Relaxed structures from a DFT study of C on O's site in Ta2O5 (C2/c)

They can include metastable forms and reference structures, such as a clean host or a free molecule. Learned potentials proposed many of the starting structures, and made any amorphous part.

A periodic cell (CO49Ta20, charge -2), relaxed in r2SCAN:
70
Lattice="6.4114 -7.3006 0.0282 -7.7548 -2.4335 5.341 -5.068 -7.3006 -5.3974" pbc="T T T"
Ta -0.637 -13.476 -4.141
C -5.399 -7.096 -4.068
Ta -3.622 -11.005 -3.963
Ta -3.754 -6.167 -3.937
O -1.838 -14.954 -3.351
O -1.797 -10.078 -3.394
O 2.113 -11.886 -2.801
O -4.316 -9.529 -2.803
O -7.17 -9.982 -2.592
O -0.757 -7.565 -2.553
O -0.733 -12.436 -2.534
O -3.282 -11.85 -2.023
O 3.136 -9.366 -1.979
O -3.247 -6.953 -2.007
Ta -1.425 -11 -1.476
Ta -7.85 -8.477 -1.468
Ta -1.441 -6.039 -1.456
O -6.081 -12.628 -1.379
Ta 2.104 -10.903 -1.259
O 0.331 -10.2 -1.344
Ta -4.292 -8.483 -1.305
O -6.084 -7.798 -1.278
O 0.335 -5.337 -1.341
Ta -4.334 -13.412 -1.237
Ta 2.107 -6.039 -1.234
O -2.451 -14.249 -0.682
O -8.857 -11.838 -0.735
O -2.462 -9.384 -0.706
O 3.921 -6.946 -0.689
O -2.469 -4.523 -0.693
O -4.991 -14.867 -0.179
O -4.972 -5.114 -0.162
O -4.956 -9.983 -0.148
O 1.435 -7.574 -0.145
O 1.421 -2.678 -0.113
O -7.847 -14.334 0.088
O -1.446 -11.878 0.141
O -7.839 -9.476 0.089
O -1.438 -7.022 0.12
O -1.448 -2.213 0.097
O -10.311 -10.092 0.615
O 2.38 -5.198 0.645
O -3.958 -12.502 0.681
O -3.952 -7.631 0.664
O -3.956 -2.772 0.675
Ta -8.541 -10.953 1.215
Ta -2.1 -8.546 1.207
Ta -8.54 -6.09 1.244
O -6.744 -11.664 1.306
O -0.329 -9.231 1.335
O -6.748 -6.781 1.324
O -0.35 -4.381 1.335
Ta -2.118 -3.673 1.251
Ta -4.978 -10.943 1.415
Ta 1.459 -8.506 1.444
Ta -4.973 -6.094 1.396
O -3.132 -10.061 1.995
O -9.46 -7.609 2.009
O -3.127 -5.209 1.977
O -5.654 -9.457 2.529
O -5.613 -4.611 2.544
O 0.736 -7.034 2.556
O -2.116 -7.558 2.783
O -8.527 -5.088 2.791
O -4.623 -6.957 3.338
O -4.623 -2.093 3.358
O -0.979 -10.215 3.935
Ta -2.773 -6.08 3.928
Ta -2.762 -10.891 3.962
Ta -5.633 -3.624 4.117

A periodic cell (CO49Ta20), relaxed in r2SCAN:
70
Lattice="6.4114 -7.3006 0.0282 -7.7548 -2.4335 5.341 -5.068 -7.3006 -5.3974" pbc="T T T"
C 0.873 -13.276 -4.609
Ta -1.042 -13.478 -4.053
Ta -3.622 -6.073 -3.989
Ta -3.667 -10.918 -3.939
O -1.795 -10.097 -3.363
O -1.782 -15.081 -3.34
O -4.321 -9.407 -2.88
O 2.177 -11.85 -2.806
O -0.843 -12.466 -2.5
O -7.176 -10.047 -2.527
O -0.811 -7.582 -2.539
O -3.303 -11.785 -2.025
O 3.126 -9.374 -1.976
O -3.337 -6.937 -2.049
O -6.073 -12.693 -1.364
Ta -1.409 -10.939 -1.423
Ta -7.858 -8.527 -1.413
O -6.08 -7.795 -1.415
Ta -1.456 -6.057 -1.439
Ta -4.268 -13.348 -1.295
O 0.344 -10.189 -1.31
Ta -4.303 -8.484 -1.264
Ta 2.089 -6.095 -1.285
O 0.311 -5.365 -1.327
Ta 2.122 -10.929 -1.241
O -2.356 -14.212 -0.716
O -8.865 -11.934 -0.665
O -2.486 -9.395 -0.716
O 3.852 -6.992 -0.698
O -2.456 -4.521 -0.66
O -4.72 -14.856 -0.192
O -4.995 -10.007 -0.174
O 1.43 -7.549 -0.081
O -4.954 -5.14 -0.144
O 1.388 -2.713 -0.147
O -7.484 -14.636 0.061
O -7.878 -9.486 0.15
O -1.469 -7.052 0.117
O -1.435 -11.857 0.173
O -1.452 -2.153 0.174
O -10.398 -10.141 0.64
O 2.49 -5.105 0.638
O -3.939 -12.495 0.66
O -3.968 -7.655 0.665
O -3.956 -2.797 0.708
Ta -8.537 -11.002 1.245
Ta -2.137 -8.561 1.228
Ta -8.51 -6.086 1.232
O -6.755 -11.701 1.325
O -0.367 -9.294 1.337
O -6.732 -6.803 1.336
Ta -2.118 -3.68 1.288
Ta -4.977 -10.981 1.393
Ta 1.385 -8.588 1.448
Ta -4.966 -6.093 1.431
O -0.343 -4.391 1.368
O -3.17 -10.073 1.995
O -9.506 -7.611 1.978
O -3.085 -5.257 2.057
O -5.704 -9.473 2.488
O 0.814 -7.036 2.539
O -5.602 -4.614 2.547
O -2.091 -7.595 2.793
O -8.537 -5.116 2.802
O -4.599 -6.995 3.372
O -4.634 -2.101 3.38
Ta -2.756 -6.133 3.948
Ta -2.807 -10.936 3.962
O -1.011 -10.245 3.993
Ta -5.662 -3.637 4.129

A periodic cell (CO49Ta20, atomic moments summing to 1.2 μB), relaxed in r2SCAN:
70
Lattice="6.4114 -7.3006 0.0282 -7.7548 -2.4335 5.341 -5.068 -7.3006 -5.3974" pbc="T T T"
Ta -0.872 -13.393 -4.103
C -5.403 -6.962 -4.061
Ta -3.651 -10.954 -3.963
Ta -3.525 -6.087 -3.976
O -1.84 -14.95 -3.368
O -1.788 -10.084 -3.385
O 2.125 -11.929 -2.827
O -4.308 -9.463 -2.84
O -7.186 -9.986 -2.588
O -0.775 -12.442 -2.532
O -0.751 -7.575 -2.548
O -3.279 -11.822 -2.025
O 3.136 -9.397 -1.999
O -3.238 -6.958 -1.995
Ta -7.86 -8.502 -1.453
O -6.078 -12.672 -1.357
Ta -1.438 -10.916 -1.435
O 0.346 -10.23 -1.363
O -6.082 -7.778 -1.38
Ta -1.425 -6.072 -1.412
Ta -4.294 -13.364 -1.29
Ta 2.123 -10.936 -1.269
Ta -4.302 -8.467 -1.286
Ta 2.102 -6.068 -1.278
O 0.336 -5.345 -1.342
O -2.456 -14.253 -0.689
O -8.867 -11.836 -0.724
O -2.453 -9.379 -0.7
O 3.908 -6.959 -0.692
O -2.455 -4.526 -0.694
O -4.959 -14.882 -0.185
O -4.954 -9.988 -0.171
O -4.962 -5.131 -0.168
O 1.422 -7.577 -0.146
O 1.428 -2.678 -0.127
O -7.868 -14.361 0.117
O -1.434 -11.879 0.134
O -7.832 -9.477 0.105
O -1.452 -2.171 0.131
O -1.423 -7.031 0.162
O -10.31 -10.082 0.629
O -3.946 -12.517 0.663
O -3.952 -7.641 0.663
O 2.382 -5.201 0.66
O -3.963 -2.782 0.661
Ta -8.502 -10.985 1.231
Ta -8.506 -6.075 1.228
O -6.729 -11.697 1.298
O -0.35 -9.266 1.348
Ta -2.116 -8.54 1.251
O -6.736 -6.798 1.307
O -0.352 -4.372 1.349
Ta -2.127 -3.67 1.253
Ta -4.962 -10.965 1.39
Ta 1.421 -8.543 1.419
Ta -4.963 -6.093 1.402
O -3.138 -10.074 1.993
O -9.468 -7.625 1.999
O -3.129 -5.213 1.999
O -5.664 -9.477 2.5
O 0.753 -7.039 2.547
O -5.641 -4.596 2.525
O -2.118 -7.575 2.823
O -8.512 -5.094 2.786
O -4.628 -6.961 3.345
O -4.626 -2.089 3.355
Ta -2.783 -6.084 3.948
Ta -2.785 -10.911 3.951
O -1.004 -10.211 4.044
Ta -5.636 -3.628 4.091

A periodic cell (CO49Ta20, charge +2), relaxed in r2SCAN:
70
Lattice="6.4114 -7.3006 0.0282 -7.7548 -2.4335 5.341 -5.068 -7.3006 -5.3974" pbc="T T T"
Ta -0.943 -13.366 -4.085
Ta -3.662 -10.912 -3.957
Ta -3.233 -6.195 -4.039
C 1.161 -13.053 -3.544
O -1.756 -15.022 -3.393
O -1.777 -10.104 -3.384
O 1.728 -12.116 -2.889
O -4.312 -9.394 -2.913
O -7.19 -10.044 -2.582
O -0.802 -7.55 -2.622
O -1.031 -12.517 -2.444
O -3.367 -11.764 -1.996
O 3.119 -9.509 -2.041
O -3.271 -6.951 -2.04
Ta -7.851 -8.53 -1.461
O -6.078 -12.713 -1.353
Ta -1.464 -10.905 -1.431
O 0.339 -10.246 -1.373
O -6.076 -7.781 -1.444
Ta -1.405 -6.096 -1.395
Ta -4.288 -13.33 -1.257
Ta -4.309 -8.483 -1.289
Ta 2.125 -6.108 -1.272
O 0.358 -5.384 -1.332
Ta 2.107 -10.903 -1.107
O -2.431 -14.269 -0.685
O -8.864 -11.874 -0.742
O -2.475 -9.379 -0.714
O -2.484 -4.564 -0.714
O 3.962 -6.99 -0.634
O -4.896 -14.931 -0.167
O -4.974 -10.01 -0.193
O -4.975 -5.222 -0.237
O 1.431 -2.755 -0.189
O 1.456 -7.579 -0.114
O -7.85 -14.393 0.103
O -7.843 -9.513 0.097
O -1.489 -2.197 0.146
O -1.429 -11.832 0.178
O -1.414 -7.067 0.156
O -10.326 -10.229 0.568
O -3.94 -7.68 0.647
O -4.024 -2.826 0.622
O -3.935 -12.532 0.653
O 2.452 -5.177 0.706
Ta -8.448 -11.05 1.201
Ta -8.447 -6.041 1.199
O -6.702 -11.762 1.305
O -0.339 -9.288 1.35
Ta -2.11 -8.576 1.25
O -6.729 -6.855 1.294
O -0.333 -4.419 1.348
Ta -2.086 -3.719 1.263
Ta -4.947 -10.977 1.378
Ta -4.953 -6.146 1.378
Ta 1.394 -8.499 1.483
O -3.142 -10.111 2.001
O -9.527 -7.545 2.028
O -3.135 -5.251 1.972
O -5.651 -4.625 2.443
O -5.656 -9.525 2.521
O 0.783 -7.02 2.556
O -2.105 -7.611 2.813
O -8.478 -5.128 2.803
O -4.623 -6.999 3.326
O -4.626 -2.12 3.342
Ta -2.772 -10.963 3.942
Ta -2.784 -6.122 3.924
Ta -5.641 -3.704 4.026
O -1.01 -10.256 4.105

A periodic cell (CO49Ta20, charge +4), relaxed in r2SCAN:
70
Lattice="6.4114 -7.3006 0.0282 -7.7548 -2.4335 5.341 -5.068 -7.3006 -5.3974" pbc="T T T"
Ta -1.15 -13.412 -4.429
Ta -3.401 -6.135 -4.03
Ta -3.664 -10.836 -3.924
O -1.722 -10.198 -3.392
O -1.792 -14.892 -3.349
C 1.032 -12.776 -3.129
O -4.281 -9.402 -2.852
O 1.942 -11.926 -2.782
O -0.186 -12.666 -2.721
O -7.173 -10.013 -2.587
O -0.842 -7.607 -2.565
O -3.119 -11.908 -2.088
O 3.121 -9.451 -2.032
O -3.336 -6.941 -2.028
Ta -7.884 -8.559 -1.482
Ta -1.488 -10.815 -1.423
O 0.345 -10.246 -1.371
O -6.108 -7.777 -1.401
Ta -1.533 -6.129 -1.398
Ta 1.946 -6.058 -1.411
O 0.226 -5.345 -1.441
Ta -4.302 -13.344 -1.265
O -6.077 -12.667 -1.348
Ta -4.387 -8.461 -1.208
Ta 2.12 -10.781 -1
O -2.484 -14.303 -0.693
O -8.883 -11.842 -0.726
O -2.431 -9.397 -0.676
O 3.99 -7.004 -0.683
O -2.509 -4.534 -0.685
O -4.989 -14.905 -0.186
O -4.953 -10.043 -0.212
O 1.471 -7.546 -0.156
O -4.978 -5.149 -0.191
O 1.436 -2.729 -0.164
O -1.387 -11.964 0.039
O -7.873 -14.379 0.111
O -7.867 -9.493 0.116
O -1.46 -2.216 0.122
O -1.454 -7.043 0.178
O -3.927 -12.533 0.622
O -10.384 -10.153 0.622
O 2.341 -5.227 0.621
O -3.951 -7.676 0.651
O -3.985 -2.75 0.716
Ta -8.438 -6.119 1.121
Ta -8.455 -11.01 1.208
O -6.723 -11.75 1.3
O -0.358 -9.268 1.334
Ta -2.133 -8.543 1.313
O -6.716 -6.876 1.292
Ta -2.046 -3.72 1.269
Ta -4.953 -11.014 1.375
Ta -4.96 -6.091 1.397
O -0.3 -4.415 1.405
Ta 1.348 -8.461 1.462
O -9.605 -7.628 1.933
O -3.149 -10.108 2
O -3.128 -5.238 1.999
O -5.708 -9.514 2.432
O 0.723 -7.006 2.539
O -5.665 -4.611 2.476
O -8.479 -5.176 2.737
O -2.112 -7.594 2.869
O -4.656 -7 3.339
O -4.642 -2.085 3.33
Ta -2.714 -11.054 3.87
Ta -2.785 -6.072 3.93
Ta -5.632 -3.667 4.047
O -1.007 -10.245 4.092

A periodic cell (CO49Ta20, charge -1, atomic moments summing to 0.6 μB), relaxed in r2SCAN:
70
Lattice="6.4114 -7.3006 0.0282 -7.7548 -2.4335 5.341 -5.068 -7.3006 -5.3974" pbc="T T T"
Ta -0.735 -13.43 -4.126
C -5.399 -7.06 -4.075
Ta -3.629 -10.984 -3.966
Ta -3.661 -6.121 -3.955
O -1.848 -14.942 -3.355
O -1.79 -10.08 -3.388
O 2.132 -11.898 -2.803
O -4.309 -9.512 -2.81
O -7.171 -9.981 -2.596
O -0.755 -7.567 -2.551
O -0.754 -12.455 -2.532
O -3.278 -11.842 -2.022
O 3.134 -9.376 -1.988
O -3.254 -6.957 -2.015
Ta -1.435 -10.963 -1.454
Ta -7.847 -8.487 -1.471
O -6.079 -12.652 -1.362
O 0.334 -10.217 -1.357
O -6.071 -7.775 -1.364
Ta -1.436 -6.054 -1.44
Ta -4.313 -13.386 -1.264
Ta 2.111 -10.913 -1.255
Ta -4.29 -8.489 -1.292
O 0.334 -5.342 -1.341
Ta 2.105 -6.05 -1.247
O -2.455 -14.253 -0.684
O -8.865 -11.832 -0.732
O -2.457 -9.386 -0.699
O 3.926 -6.951 -0.681
O -2.465 -4.531 -0.69
O -4.971 -14.888 -0.18
O -4.964 -9.983 -0.154
O -4.973 -5.119 -0.163
O 1.431 -7.574 -0.144
O 1.422 -2.672 -0.115
O -7.871 -14.34 0.093
O -1.441 -11.882 0.137
O -7.818 -9.472 0.088
O -1.436 -7.031 0.133
O -1.45 -2.208 0.101
O -10.297 -10.077 0.615
O -3.956 -12.51 0.673
O -3.955 -7.633 0.663
O 2.392 -5.198 0.652
O -3.958 -2.776 0.669
Ta -8.528 -10.959 1.218
Ta -2.104 -8.542 1.232
Ta -8.532 -6.092 1.235
Ta -2.115 -3.675 1.25
O -6.74 -11.677 1.301
O -6.747 -6.792 1.31
O -0.345 -4.381 1.342
Ta -4.977 -10.954 1.409
O -0.337 -9.245 1.351
Ta 1.448 -8.52 1.437
Ta -4.974 -6.093 1.4
O -3.133 -10.067 1.995
O -9.474 -7.617 2.005
O -3.131 -5.21 1.988
O -5.655 -9.465 2.522
O -5.632 -4.604 2.542
O 0.731 -7.036 2.555
O -2.117 -7.564 2.803
O -8.514 -5.089 2.783
O -4.627 -6.959 3.339
O -4.62 -2.09 3.355
Ta -2.782 -6.075 3.93
Ta -2.773 -10.908 3.95
O -0.998 -10.199 4.019
Ta -5.634 -3.621 4.109

A periodic cell (CO49Ta20, charge +1, atomic moments summing to 0.7 μB), relaxed in r2SCAN:
70
Lattice="6.4114 -7.3006 0.0282 -7.7548 -2.4335 5.341 -5.068 -7.3006 -5.3974" pbc="T T T"
Ta -0.843 -13.378 -4.096
Ta -3.659 -10.953 -3.97
Ta -3.292 -6.177 -4.039
C 1.15 -13.172 -3.462
O -1.744 -15.017 -3.39
O -1.791 -10.081 -3.384
O -4.316 -9.413 -2.904
O 1.75 -12.155 -2.829
O -7.2 -10.041 -2.59
O -0.769 -7.545 -2.619
O -1.03 -12.468 -2.481
O -3.375 -11.76 -1.994
O 3.133 -9.509 -2.036
O -3.219 -6.978 -2.009
Ta -7.847 -8.513 -1.468
O -6.078 -12.696 -1.378
Ta -1.462 -10.909 -1.443
O 0.337 -10.235 -1.368
O -6.073 -7.803 -1.387
Ta -1.41 -6.101 -1.396
Ta -4.297 -13.345 -1.285
Ta -4.291 -8.495 -1.302
O 0.363 -5.383 -1.338
Ta 2.09 -10.961 -1.202
Ta 2.127 -6.095 -1.247
O -8.87 -11.845 -0.753
O -2.427 -14.261 -0.693
O -2.474 -9.373 -0.7
O -2.481 -4.568 -0.72
O 3.99 -6.973 -0.626
O -4.898 -14.919 -0.191
O -4.962 -10.011 -0.182
O -4.99 -5.202 -0.198
O 1.436 -2.751 -0.179
O 1.469 -7.594 -0.128
O -7.912 -14.323 0.104
O -7.86 -9.506 0.091
O -1.484 -2.188 0.142
O -1.439 -11.84 0.167
O -1.4 -7.056 0.167
O -10.347 -10.213 0.584
O -4.011 -2.841 0.601
O -3.945 -12.533 0.652
O -3.936 -7.674 0.658
O 2.437 -5.199 0.708
Ta -8.46 -11.035 1.2
Ta -8.47 -6.045 1.193
Ta -2.12 -3.707 1.248
O -6.708 -11.748 1.303
Ta -2.105 -8.57 1.255
O -6.748 -6.858 1.296
O -0.35 -4.399 1.325
Ta -4.949 -10.977 1.384
O -0.328 -9.272 1.352
Ta -4.969 -6.16 1.386
Ta 1.436 -8.538 1.456
O -3.13 -10.109 1.998
O -9.548 -7.545 2.026
O -3.147 -5.246 1.969
O -5.63 -9.524 2.542
O 0.806 -7.031 2.539
O -5.663 -4.633 2.462
O -2.111 -7.607 2.822
O -8.473 -5.126 2.797
O -4.628 -6.991 3.328
O -4.628 -2.124 3.338
Ta -2.774 -10.964 3.936
Ta -2.791 -6.101 3.915
Ta -5.641 -3.697 4.034
O -1.014 -10.249 4.104

A periodic cell (CO49Ta20, charge +3, atomic moments summing to 0.7 μB), relaxed in r2SCAN:
70
Lattice="6.4114 -7.3006 0.0282 -7.7548 -2.4335 5.341 -5.068 -7.3006 -5.3974" pbc="T T T"
Ta -0.949 -13.42 -4.105
Ta -3.67 -10.892 -3.941
Ta -3.473 -6.117 -3.713
O -1.797 -10.099 -3.351
O -1.757 -14.964 -3.348
O 2.129 -11.889 -2.771
O -4.317 -9.439 -2.848
O -0.71 -12.439 -2.578
O -7.183 -10.037 -2.54
O -0.822 -7.565 -2.519
O -3.285 -11.857 -2.049
O 3.129 -9.402 -1.971
O -3.345 -6.984 -1.967
Ta -1.402 -10.898 -1.45
O -6.073 -12.687 -1.372
Ta -7.866 -8.56 -1.432
O -6.095 -7.802 -1.394
Ta -4.257 -13.327 -1.313
O 0.343 -10.212 -1.291
Ta -1.37 -6.076 -1.341
Ta 2.143 -6.109 -1.285
O 0.372 -5.355 -1.298
Ta 2.119 -10.94 -1.176
Ta -4.36 -8.579 -1.179
O -2.595 -14.354 -0.654
O -8.861 -11.879 -0.677
O -2.465 -9.418 -0.689
O 3.982 -6.938 -0.682
O -2.435 -4.53 -0.673
O -5.327 -15.042 -0.248
O -5.002 -10.087 -0.156
O 1.486 -7.548 -0.095
O -4.967 -5.163 -0.143
O 1.429 -2.708 -0.147
O -7.508 -14.409 0.12
O -1.481 -11.943 0.092
O -7.856 -9.491 0.15
O -1.426 -7.057 0.192
O -1.413 -2.108 0.172
C -6.496 -15.237 0.36
O -10.409 -10.075 0.636
O -4.024 -12.62 0.67
O -3.965 -7.684 0.685
O 2.564 -5.163 0.698
O -3.937 -2.787 0.689
Ta -8.518 -6.074 1.197
Ta -2.065 -3.606 1.223
Ta -8.537 -10.975 1.252
O -0.353 -9.299 1.33
Ta -2.132 -8.573 1.278
O -6.773 -6.865 1.288
O -0.326 -4.4 1.347
O -6.782 -11.72 1.361
Ta -5.005 -11.049 1.448
Ta 1.386 -8.572 1.446
Ta -5.029 -6.14 1.416
O -3.155 -10.122 1.986
O -9.545 -7.662 1.969
O -3.092 -5.217 1.982
O -5.667 -9.492 2.496
O -5.621 -4.638 2.533
O 0.774 -7.076 2.569
O -2.115 -7.607 2.847
O -8.536 -5.163 2.793
O -4.619 -2.114 3.343
O -4.589 -6.971 3.37
Ta -2.781 -5.964 3.757
Ta -2.776 -10.938 3.908
O -1.006 -10.243 4.001
Ta -5.648 -3.643 4.097

A periodic cell (CO49Ta20, charge -2), relaxed in r2SCAN:
70
Lattice="6.4114 -7.3006 0.0282 -7.7548 -2.4335 5.341 -5.068 -7.3006 -5.3974" pbc="T T T"
Ta -0.764 -13.413 -4.131
O -5.397 -6.803 -4.046
Ta -3.621 -10.963 -3.928
Ta -3.637 -6.033 -3.938
O -1.774 -14.956 -3.386
O -1.777 -10.078 -3.372
O 2.178 -11.834 -2.899
O -4.275 -9.466 -2.811
O -0.793 -12.425 -2.575
O -7.201 -10.024 -2.582
O -0.746 -7.555 -2.557
O -3.284 -11.819 -2.014
O 3.186 -9.313 -2.047
O -3.254 -6.959 -2.032
Ta -7.87 -8.512 -1.465
O -6.076 -12.669 -1.379
Ta -1.38 -10.92 -1.422
O 0.32 -10.109 -1.364
O -6.092 -7.848 -1.42
Ta -1.434 -6.054 -1.437
Ta -4.301 -13.351 -1.269
Ta 2.122 -6.051 -1.256
O 0.342 -5.349 -1.322
Ta -4.297 -8.476 -1.233
Ta 2.008 -11.092 -1.135
O -2.441 -14.249 -0.702
O -8.856 -11.818 -0.723
O -2.427 -9.386 -0.71
O 3.963 -6.949 -0.654
O -2.42 -4.513 -0.7
C -5.168 -5.326 -0.384
O -4.945 -14.893 -0.202
O -4.938 -9.988 -0.138
O 1.457 -7.56 -0.129
O 1.453 -2.696 -0.108
O -7.824 -14.326 0.126
O -7.847 -9.456 0.11
O -1.419 -7.027 0.127
O -1.444 -2.161 0.146
O -1.477 -11.882 0.151
O -3.971 -12.522 0.65
O -10.353 -10.076 0.644
O -3.907 -7.687 0.68
O 2.459 -5.21 0.722
O -3.956 -2.777 0.668
Ta -8.55 -10.956 1.222
Ta -8.478 -6.12 1.221
Ta -2.11 -3.678 1.241
O -6.759 -11.655 1.282
O -0.321 -9.245 1.34
Ta -2.112 -8.536 1.25
Ta -4.956 -6.057 1.32
Ta -4.977 -11.002 1.441
Ta 1.441 -8.531 1.433
O -6.766 -6.845 1.367
O -0.329 -4.37 1.355
O -3.1 -10.066 1.97
O -9.51 -7.658 1.951
O -3.11 -5.218 1.976
O -5.636 -9.441 2.515
O 0.792 -7.024 2.547
O -5.625 -4.592 2.538
O -2.093 -7.558 2.815
O -8.495 -5.144 2.794
O -4.63 -2.082 3.356
O -4.589 -6.976 3.46
Ta -2.837 -10.975 3.911
Ta -2.809 -6.073 3.942
O -1.024 -10.235 4.006
Ta -5.677 -3.625 4.092

A periodic cell (CO49Ta20), relaxed in r2SCAN:
70
Lattice="6.4114 -7.3006 0.0282 -7.7548 -2.4335 5.341 -5.068 -7.3006 -5.3974" pbc="T T T"
Ta -0.782 -13.403 -4.096
O -5.413 -6.819 -4.058
Ta -3.692 -10.957 -3.977
Ta -3.647 -6.099 -3.958
O -1.796 -14.933 -3.356
O -1.806 -10.087 -3.397
O 2.071 -11.855 -2.913
O -4.305 -9.466 -2.823
O -7.173 -9.985 -2.551
O -0.777 -12.444 -2.523
O -0.764 -7.629 -2.544
O -3.277 -6.967 -2.054
O -3.319 -11.821 -2.035
O 3.182 -9.376 -2.016
Ta -1.39 -6.177 -1.497
Ta -1.545 -10.951 -1.442
Ta 1.978 -10.81 -1.384
Ta -7.876 -8.479 -1.431
O -6.093 -7.785 -1.38
O 0.328 -5.336 -1.382
Ta -4.313 -13.383 -1.255
O -6.07 -12.647 -1.314
O 0.223 -10.188 -1.317
Ta -4.316 -8.466 -1.257
Ta 2.118 -6.045 -1.251
O -2.461 -14.24 -0.682
O -8.857 -11.835 -0.711
O -2.482 -9.384 -0.697
O 3.953 -6.962 -0.656
O -2.777 -4.772 -0.578
O -4.954 -14.902 -0.19
O -4.997 -10.007 -0.185
O 1.42 -7.543 -0.152
C -4.154 -5.168 -0.233
O 1.437 -2.694 -0.149
O -1.499 -11.859 0.15
O -7.853 -9.461 0.13
O -1.43 -7.059 0.124
O -1.455 -2.249 0.075
O -7.862 -14.333 0.155
O -10.355 -10.08 0.645
O -3.941 -2.687 0.645
O -3.953 -12.512 0.675
O -3.932 -7.754 0.723
O 2.438 -5.201 0.697
Ta -8.533 -11.027 1.172
O -6.693 -6.682 1.167
Ta -8.501 -6.092 1.236
O -0.325 -9.255 1.342
Ta -2.11 -8.547 1.259
O -0.396 -4.342 1.297
Ta -2.196 -3.627 1.297
O -6.743 -11.677 1.36
Ta -4.957 -10.95 1.388
Ta 1.426 -8.503 1.429
Ta -4.874 -6.085 1.392
O -3.116 -10.109 1.988
O -9.538 -7.631 1.998
O -3.034 -5.224 2.103
O -5.626 -9.456 2.527
O 0.762 -7.005 2.547
O -5.586 -4.57 2.494
O -8.474 -5.133 2.8
O -2.075 -7.601 2.851
O -4.587 -6.959 3.334
O -4.619 -2.07 3.361
Ta -2.777 -10.93 3.933
O -0.999 -10.219 4.024
Ta -2.752 -6.105 3.954
Ta -5.641 -3.625 4.072

A periodic cell (CO49Ta20, charge +2), relaxed in r2SCAN:
70
Lattice="6.4114 -7.3006 0.0282 -7.7548 -2.4335 5.341 -5.068 -7.3006 -5.3974" pbc="T T T"
Ta -0.782 -13.406 -4.156
O -5.416 -6.844 -4.111
Ta -3.707 -11.014 -4.003
Ta -3.671 -6.145 -3.952
O -1.79 -14.959 -3.391
O -1.745 -10.049 -3.44
O -4.28 -9.503 -2.868
O 2.045 -12.015 -2.714
O -0.78 -12.453 -2.571
O -7.181 -10.006 -2.587
O -0.762 -7.548 -2.556
O -3.244 -11.806 -2.037
O 3.124 -9.38 -2.034
O -3.259 -7.002 -2.043
Ta -1.429 -10.802 -1.689
O 0.321 -10.127 -1.501
Ta -7.82 -8.463 -1.517
O -6.045 -7.763 -1.418
Ta -1.459 -6.11 -1.398
Ta -4.26 -13.339 -1.264
O -6.044 -12.641 -1.346
Ta 2.095 -10.891 -1.268
Ta -4.299 -8.534 -1.301
O 0.299 -5.366 -1.304
Ta 2.059 -6.125 -1.211
O -2.368 -14.171 -0.695
O -8.844 -11.791 -0.721
O -2.429 -9.462 -0.657
O 3.937 -6.974 -0.671
O -2.645 -4.636 -0.645
O -4.97 -9.987 -0.179
O -4.903 -14.789 -0.077
O 1.419 -7.615 -0.12
O 1.442 -2.706 -0.137
O -0.606 -11.982 0.023
O -7.846 -14.325 0.116
O -7.819 -9.386 0.103
C -5.765 -4.854 0.05
O -1.492 -2.25 0.075
O -1.421 -7.069 0.161
O -3.753 -12.405 0.618
O -10.35 -10.062 0.64
O -3.954 -7.608 0.607
O 2.44 -5.236 0.705
O -4.011 -2.829 0.677
Ta -8.456 -10.872 1.16
O -6.713 -11.665 1.266
Ta -2.095 -8.546 1.276
Ta -8.543 -6.211 1.261
O -0.389 -4.418 1.307
Ta -2.172 -3.689 1.252
Ta -4.951 -10.938 1.406
O -0.343 -9.279 1.391
O -6.744 -6.9 1.379
Ta 1.42 -8.551 1.483
Ta -4.963 -6.259 1.583
O -3.134 -10.056 2.002
O -9.547 -7.619 2.023
O -3.176 -5.242 1.994
O -5.64 -9.446 2.502
O -5.625 -4.607 2.545
O 0.777 -7.033 2.582
O -8.476 -5.073 2.704
O -2.156 -7.549 2.827
O -4.609 -2.07 3.371
O -4.695 -6.941 3.462
Ta -2.77 -10.937 3.923
Ta -2.744 -6.035 3.965
O -1.011 -10.218 4.056
Ta -5.643 -3.632 4.098

A periodic cell (CO49Ta20, charge +4), relaxed in r2SCAN:
70
Lattice="6.4114 -7.3006 0.0282 -7.7548 -2.4335 5.341 -5.068 -7.3006 -5.3974" pbc="T T T"
Ta -0.737 -13.437 -4.133
O -5.38 -6.847 -4.09
Ta -3.525 -10.982 -4.021
Ta -3.648 -6.054 -3.983
O -1.814 -14.99 -3.402
O -1.747 -10.099 -3.44
O -4.293 -9.46 -3.014
O 2.053 -11.901 -2.836
O -0.775 -12.477 -2.564
O -7.236 -10.038 -2.644
O -0.758 -7.594 -2.555
O -3.261 -11.805 -2.054
O 3.126 -9.333 -2.089
O -3.28 -6.959 -2.081
Ta -1.406 -10.96 -1.454
Ta -7.807 -8.502 -1.482
Ta -1.449 -6.123 -1.486
Ta 2.24 -10.802 -1.407
Ta -4.27 -8.545 -1.432
O -6.045 -7.807 -1.428
O -6.061 -12.627 -1.335
O 0.397 -10.347 -1.307
O 0.321 -5.414 -1.327
Ta -4.268 -13.274 -1.204
Ta 2.055 -6.21 -1.176
O -8.863 -11.819 -0.753
O -2.448 -14.261 -0.723
O -2.441 -9.391 -0.742
O 3.973 -6.976 -0.701
O -2.677 -4.606 -0.644
O -4.96 -10.026 -0.304
O -4.956 -14.855 -0.198
O 1.49 -7.754 -0.168
O 1.48 -2.769 -0.25
O -7.846 -14.353 0.124
O -1.428 -11.887 0.135
O -7.838 -9.493 0.085
O -1.454 -7.034 0.124
O -1.717 -2.265 0.07
O -3.969 -7.68 0.543
O -3.922 -12.482 0.649
O -10.36 -10.067 0.629
O 2.462 -5.286 0.662
O -4.436 -3.175 0.781
Ta -8.407 -11.002 1.213
Ta -2.066 -8.564 1.2
O -6.681 -6.734 1.232
Ta -8.513 -6.09 1.207
C -5.019 -4.277 1.216
O -6.671 -11.692 1.348
Ta -4.931 -10.842 1.324
O -0.263 -4.425 1.329
Ta -1.989 -3.795 1.26
O -0.343 -9.252 1.41
Ta 1.347 -8.352 1.625
Ta -4.875 -6.436 1.581
O -3.111 -10.101 1.98
O -9.55 -7.62 1.964
O -3.129 -5.285 2.005
O -5.62 -4.328 2.339
O -5.608 -9.377 2.445
O 0.669 -6.892 2.506
O -2.2 -7.577 2.778
O -8.514 -5.144 2.791
O -4.657 -2.049 3.346
O -4.704 -6.934 3.41
Ta -2.747 -10.928 3.919
Ta -2.72 -6.091 3.961
O -0.975 -10.273 4.081
Ta -5.595 -3.549 4.3
